Relaxed point defects in LaCuOSe (P4/nmm)

Each is one defect in a periodic cell, named by the atoms that it adds and removes. Nearby atoms may have rearranged, and its site needn't be the most stable one. Unless it was free, the lattice is the bulk crystal's, which may come from another functional.

One Cu vacancy (Cu31La32O32Se32, charge -1), relaxed in r2SCAN:
127
Lattice="8.1143 8.1143 -8.8152 8.1143 -8.1143 -8.8152 -8.1143 8.1143 -8.8152" pbc="T T T"
Se 7.082 7.09 -23.516
Cu 7.094 5.081 -22.026
Cu 5.081 7.092 -22.017
Se 9.129 5.057 -20.571
Se 5.059 9.136 -20.576
Se 5.074 5.072 -20.542
La 3.041 3.036 -18.851
La 11.156 3.043 -18.863
La 3.042 7.106 -18.864
La 7.104 7.111 -18.87
La 3.041 11.152 -18.862
La 7.097 3.041 -18.849
O 3.043 1.014 -17.619
O 7.097 1.014 -17.612
O 11.157 1.014 -17.629
O 1.018 3.038 -17.617
O 5.068 3.04 -17.618
O 9.13 3.042 -17.626
O 3.043 5.077 -17.644
O 7.103 5.071 -17.631
O 1.021 7.105 -17.623
O 5.068 7.107 -17.628
O 3.044 9.129 -17.626
O 7.097 9.129 -17.611
O 1.019 11.151 -17.626
O 5.068 11.151 -17.627
O 3.044 13.18 -17.646
La 1.03 1.012 -16.358
La 5.056 1.014 -16.357
La 9.129 1.015 -16.389
La 13.187 1.014 -16.393
La 1.023 5.067 -16.385
La 5.063 5.072 -16.389
La 9.131 5.079 -16.408
La 1.02 9.129 -16.386
La 5.069 9.128 -16.386
La 1.026 13.185 -16.385
Se 3.042 -1.039 -14.696
Se 7.112 -1.023 -14.696
Se 11.162 -1.02 -14.697
Se -1.032 3.06 -14.701
Se 3.04 3.061 -14.701
Se 7.114 3.057 -14.699
Se 11.165 3.057 -14.704
Se -1.02 7.103 -14.695
Se 3.049 7.11 -14.69
Se 7.107 7.103 -14.695
Se 3.055 11.147 -14.697
Se -1.019 11.162 -14.696
Cu 3.077 -3.026 -13.218
Cu 7.092 -3.033 -13.213
Cu 11.187 -3.038 -13.214
Cu 1.031 -0.98 -13.234
Cu 5.034 -0.986 -13.226
Cu 9.13 -1.022 -13.217
Cu -0.986 1.024 -13.24
Cu 7.085 1.022 -13.227
Cu 11.15 1.024 -13.249
Cu 1.03 3.024 -13.232
Cu 5.038 3.023 -13.231
Cu 9.14 3.034 -13.234
Cu -3.044 3.07 -13.208
Cu 3.032 5.041 -13.238
Cu -1.023 5.079 -13.211
Cu 7.091 5.076 -13.212
Cu -3.035 7.094 -13.201
Cu 1.017 7.094 -13.219
Cu 5.081 7.093 -13.202
Cu -1.018 9.136 -13.227
Cu 3.036 9.137 -13.234
Cu -3.042 11.183 -13.207
Cu 1.025 11.152 -13.235
Se 9.139 -3.055 -11.751
Se 0.987 1.017 -11.756
Se 5.101 1.018 -11.758
Se 9.146 1.012 -11.753
Se 9.138 5.068 -11.751
Se 5.087 -3.045 -11.731
Se -3.041 5.082 -11.726
Se 1.005 5.082 -11.744
Se 5.074 5.078 -11.742
Se -3.05 9.136 -11.75
Se 1.009 9.129 -11.747
Se 5.073 9.134 -11.748
La 3.044 -0.996 -10.085
La 7.103 -1.001 -10.054
La -1.012 3.033 -10.054
La 3.046 3.025 -10.083
La 7.099 3.031 -10.054
La 3.041 7.1 -10.05
La 7.108 -5.073 -10.035
La -5.073 7.106 -10.037
La -1.019 7.103 -10.035
La 7.108 7.1 -10.038
O 7.105 -7.101 -8.8
O 5.072 -5.073 -8.814
O 3.044 -3.037 -8.832
O 7.102 -3.042 -8.817
O 1.018 -1.008 -8.823
O 5.072 -1.008 -8.824
O 3.045 1.014 -8.825
O 7.109 1.015 -8.796
O 1.018 3.037 -8.823
O 5.071 3.039 -8.823
O -1.012 5.073 -8.815
O 3.043 5.067 -8.833
O 7.102 5.072 -8.817
O -7.096 7.101 -8.802
O -3.047 7.104 -8.802
O 1.015 7.102 -8.811
O 5.071 7.102 -8.817
La 5.074 -3.035 -7.597
La 1.024 1.014 -7.587
La 5.069 1.015 -7.592
La -3.051 5.073 -7.574
La 1.017 5.065 -7.594
La 5.072 5.068 -7.599
Se 3.05 -1.012 -5.882
Se -1.007 3.046 -5.882
Se 3.053 3.05 -5.887
Cu 3.073 -3.035 -4.398
Cu 1.021 -1.021 -4.402
Cu -1.013 1.021 -4.413
Cu 3.034 1.025 -4.428
Cu 1.026 3.034 -4.42
Cu -3.033 3.069 -4.39
Se 1.017 1.014 -2.932
